Relaxed structures from a DFT study of gaseous B(iPr)Cl2; name: dichloro(isopropyl)borane

They can include metastable forms and fragments. An ion may have rearranged or come apart. Learned potentials proposed many of the starting structures.

The neutral form of B(iPr)Cl2 (1 B, 3 C, 2 Cl and 7 H atoms, singlet), relaxed in ωB97X-D3(BJ):
13
pbc="F F F"
B 0.378 1.265 -0.813
C 0.211 0.074 1.381
C -0.4 0.148 -0.036
C -0.39 -1.225 -0.716
H 1.266 -0.242 1.339
H 0.166 1.045 1.899
H -0.334 -0.662 1.993
H -1.444 0.493 0.072
H 0.637 -1.614 -0.805
H -0.818 -1.183 -1.73
H -0.976 -1.952 -0.131
Cl -0.029 2.957 -0.594
Cl 1.733 0.896 -1.859

The cation of B(iPr)Cl2 (1 B, 3 C, 2 Cl and 7 H atoms, charge +1, doublet), relaxed in ωB97X-D3(BJ):
13
pbc="F F F"
B 0.442 1.325 -0.833
C 0.337 0.06 1.386
C -0.466 0.029 0.115
C -0.431 -1.166 -0.786
H 1.33 -0.396 1.282
H 0.415 1.062 1.836
H -0.259 -0.54 2.108
H -1.458 0.492 0.204
H 0.567 -1.616 -0.871
H -0.852 -0.971 -1.785
H -1.118 -1.903 -0.316
Cl -0.506 2.702 -1.023
Cl 1.999 0.923 -1.318

The anion of B(iPr)Cl2 (1 B, 3 C, 2 Cl and 7 H atoms, charge -1, doublet), relaxed in ωB97X-D3(BJ):
13
pbc="F F F"
B 0.212 1.246 -1.051
C 0.234 0.096 1.305
C -0.438 0.14 -0.078
C -0.442 -1.259 -0.708
H 1.292 -0.202 1.208
H 0.213 1.088 1.784
H -0.26 -0.626 1.985
H -1.491 0.449 0.073
H 0.59 -1.594 -0.906
H -0.975 -1.257 -1.674
H -0.921 -2.009 -0.048
Cl -0.03 2.999 -0.434
Cl 2.018 0.928 -1.456

The neutral form of B(iPr)Cl (1 B, 3 C, 1 Cl and 7 H atoms, doublet), relaxed in ωB97X-D3(BJ):
12
pbc="F F F"
B 1.74 0.077 0.305
C -0.718 -0.424 0.946
C 0.293 -0.233 -0.196
C -0.223 0.756 -1.247
H -0.386 -1.183 1.657
H -0.861 0.511 1.496
H -1.69 -0.726 0.547
H 0.434 -1.212 -0.689
H 0.48 0.864 -2.075
H -1.184 0.425 -1.652
H -0.372 1.745 -0.805
Cl 2.488 -0.601 1.713

The cation of B(iPr)Cl (1 B, 3 C, 1 Cl and 7 H atoms, charge +1, singlet), relaxed in ωB97X-D3(BJ):
12
pbc="F F F"
B 0.256 1.468 -0.658
C 0.387 -1.019 -0.866
C -0.35 0.184 -0.212
C -0.37 0.1 1.339
H 1.42 -1.078 -0.52
H 0.376 -0.969 -1.956
H -0.129 -1.929 -0.559
H -1.387 0.214 -0.584
H -0.875 -0.827 1.613
H -0.911 0.932 1.792
H 0.643 0.07 1.742
Cl 0.939 2.854 -1.131

The anion of B(iPr)Cl (1 B, 3 C, 1 Cl and 7 H atoms, charge -1, singlet), relaxed in ωB97X-D3(BJ):
12
pbc="F F F"
B 1.39 1.07 0.396
C -0.564 -0.464 1.019
C 0.375 -0.077 -0.133
C -0.44 0.397 -1.339
H -0.01 -0.924 1.84
H -1.069 0.426 1.414
H -1.341 -1.165 0.685
H 0.95 -0.971 -0.421
H 0.214 0.674 -2.171
H -1.14 -0.376 -1.69
H -1.016 1.291 -1.075
Cl 2.653 0.12 1.475
